Relaxed surfaces of V3Ti4 (R-3m)

Miller indices refer to the conventional cell with roughly a = 4.4 Å, c = 18.8 Å. A slab's termination, or an adsorbate's site, needn't be the most stable one. Unless it was free, the lattice is the bulk crystal's, which may come from another functional.

A (10-17) slab (20 Ti and 15 V atoms), relaxed in PBEsol with the first 7 atoms held:
35
Lattice="4.2957 0 0 -2.1479 10.8585 0 0 0 23.8172" pbc="T T F"
Ti 0 1.489 11.82
Ti 2.148 6.128 11.84
V 0 7.691 11.825
V 2.148 2.974 11.909
Ti 0 4.459 11.997
V 2.148 9.116 11.992
Ti 0 10.678 11.978
Ti 2.148 0.288 7.268
Ti 0 4.692 7.44
Ti 2.148 6.274 7.513
Ti 2.148 9.325 7.526
V 0 1.621 7.742
V 2.148 3.098 7.788
V 0 7.601 7.785
Ti 0 9.381 9.517
Ti 0 3.211 9.649
V 2.148 10.811 9.57
Ti 2.148 1.484 9.708
V 2.148 4.652 9.662
V 0 6.13 9.746
Ti 2.148 7.778 9.724
Ti 2.148 4.464 14.109
Ti 0 9.029 14.094
V 2.148 10.677 14.071
V 2.148 1.296 14.155
Ti 0 2.738 14.168
V 0 5.996 14.248
Ti 2.148 7.425 14.3
V 2.148 2.85 16.029
V 2.148 9.206 16.032
V 0 4.328 16.075
Ti 0 7.482 16.291
Ti 0 10.532 16.304
Ti 0 1.256 16.378
Ti 2.148 5.66 16.549

A (0001) slab (8 Ti and 6 V atoms), relaxed in PBEsol with the first 6 atoms held:
14
Lattice="4.2957 0 0 -2.1479 3.7202 0 0 0 26.6175" pbc="T T F"
V 0 2.48 11.072
V 2.148 1.24 11.794
Ti 0 0 12.744
Ti 0 2.48 13.873
V 2.148 1.24 14.694
Ti 0 0 15.515
Ti 0 0 7.365
V 0 2.48 8.528
Ti 2.148 1.24 8.836
Ti 0 0 10.052
Ti 0 2.48 16.673
V 2.148 1.24 17.585
V 0 0 18.146
Ti 0 2.48 19.232

A (01-15) slab (32 Ti and 24 V atoms), relaxed in PBEsol with the first 18 atoms held:
56
Lattice="8.5915 0 0 2.1479 9 0 0 0 25.486" pbc="T T F"
Ti 4.296 4.133 11.279
Ti 8.591 4.133 11.279
Ti 2.148 6.178 11.511
Ti 6.444 6.178 11.511
V 4.296 8.539 12.045
V 8.591 8.539 12.045
Ti 4.296 1.606 12.298
Ti 8.591 1.606 12.298
V 2.148 3.874 12.743
V 6.444 3.874 12.743
Ti 4.296 6.142 13.188
Ti 8.591 6.142 13.188
V 2.148 8.208 13.441
V 6.444 8.208 13.441
Ti 2.148 1.57 13.975
Ti 6.444 1.57 13.975
Ti 4.296 3.615 14.207
Ti 8.591 3.615 14.207
V 8.601 0.489 7.795
Ti 2.056 2.494 7.876
Ti 6.546 2.493 7.885
V 4.298 4.535 8.423
V 8.592 4.581 8.467
Ti 6.457 6.658 8.533
Ti 2.135 6.755 8.476
Ti 4.311 8.874 8.772
Ti 8.587 8.873 8.78
V 8.598 2.124 9.428
V 4.29 2.207 9.353
Ti 2.174 4.236 9.7
Ti 6.423 4.226 9.715
V 4.303 6.45 9.967
V 8.582 6.498 10.011
Ti 2.16 8.609 10.413
Ti 6.439 8.668 10.452
V 2.202 1.773 10.72
V 6.391 1.77 10.72
V 2.201 5.978 14.766
V 6.389 5.975 14.766
Ti 4.3 8.08 15.034
Ti 8.58 8.139 15.073
V 4.288 1.298 15.519
V 8.601 1.25 15.475
Ti 2.169 3.522 15.771
Ti 6.418 3.512 15.786
V 4.301 5.541 16.133
V 8.585 5.624 16.058
Ti 2.153 7.875 16.706
Ti 6.428 7.874 16.714
Ti 6.456 0.993 17.01
Ti 2.135 1.09 16.954
V 8.591 3.166 17.019
V 4.293 3.213 17.063
Ti 2.046 5.255 17.601
Ti 6.536 5.253 17.61
V 8.582 7.259 17.691

A (1 0 -1 10) slab (24 Ti and 18 V atoms), relaxed in PBEsol with the first 16 atoms held:
42
Lattice="4.2957 0 0 0 14.0119 0 0 0 24.6699" pbc="T T F"
Ti 2.148 0.653 10.392
Ti 0 13.041 10.814
V 2.148 11.561 10.963
Ti 0 10.082 11.113
Ti 2.148 8.459 11.535
V 0 6.919 11.798
V 2.148 5.485 11.86
Ti 0 3.945 12.124
Ti 2.148 2.322 12.546
V 0 0.842 12.695
Ti 2.148 13.374 12.845
Ti 0 11.751 13.267
V 2.148 10.211 13.53
V 0 8.777 13.592
Ti 2.148 7.237 13.856
Ti 0 5.614 14.278
Ti 0 6.659 7.545
Ti 0 3.435 7.841
V 2.148 4.791 7.908
Ti 2.148 1.844 8.023
V 0 0.273 8.605
Ti 0 11.397 8.594
V 2.148 12.785 8.799
Ti 2.148 9.695 9.025
Ti 2.148 6.806 9.35
V 0 8.18 9.558
Ti 0 5.221 9.776
V 2.148 3.615 10.043
V 0 2.119 10.181
Ti 0 2.554 14.615
V 2.148 4.132 14.552
Ti 2.148 0.931 15.041
V 2.148 11.97 15.126
V 0 13.5 15.25
V 0 7.627 15.742
Ti 0 10.603 15.726
Ti 2.148 9 15.955
Ti 2.148 6.006 16.251
V 2.148 2.774 16.615
Ti 0 4.196 16.675
V 0 1.196 16.784
Ti 2.148 13.119 17.022
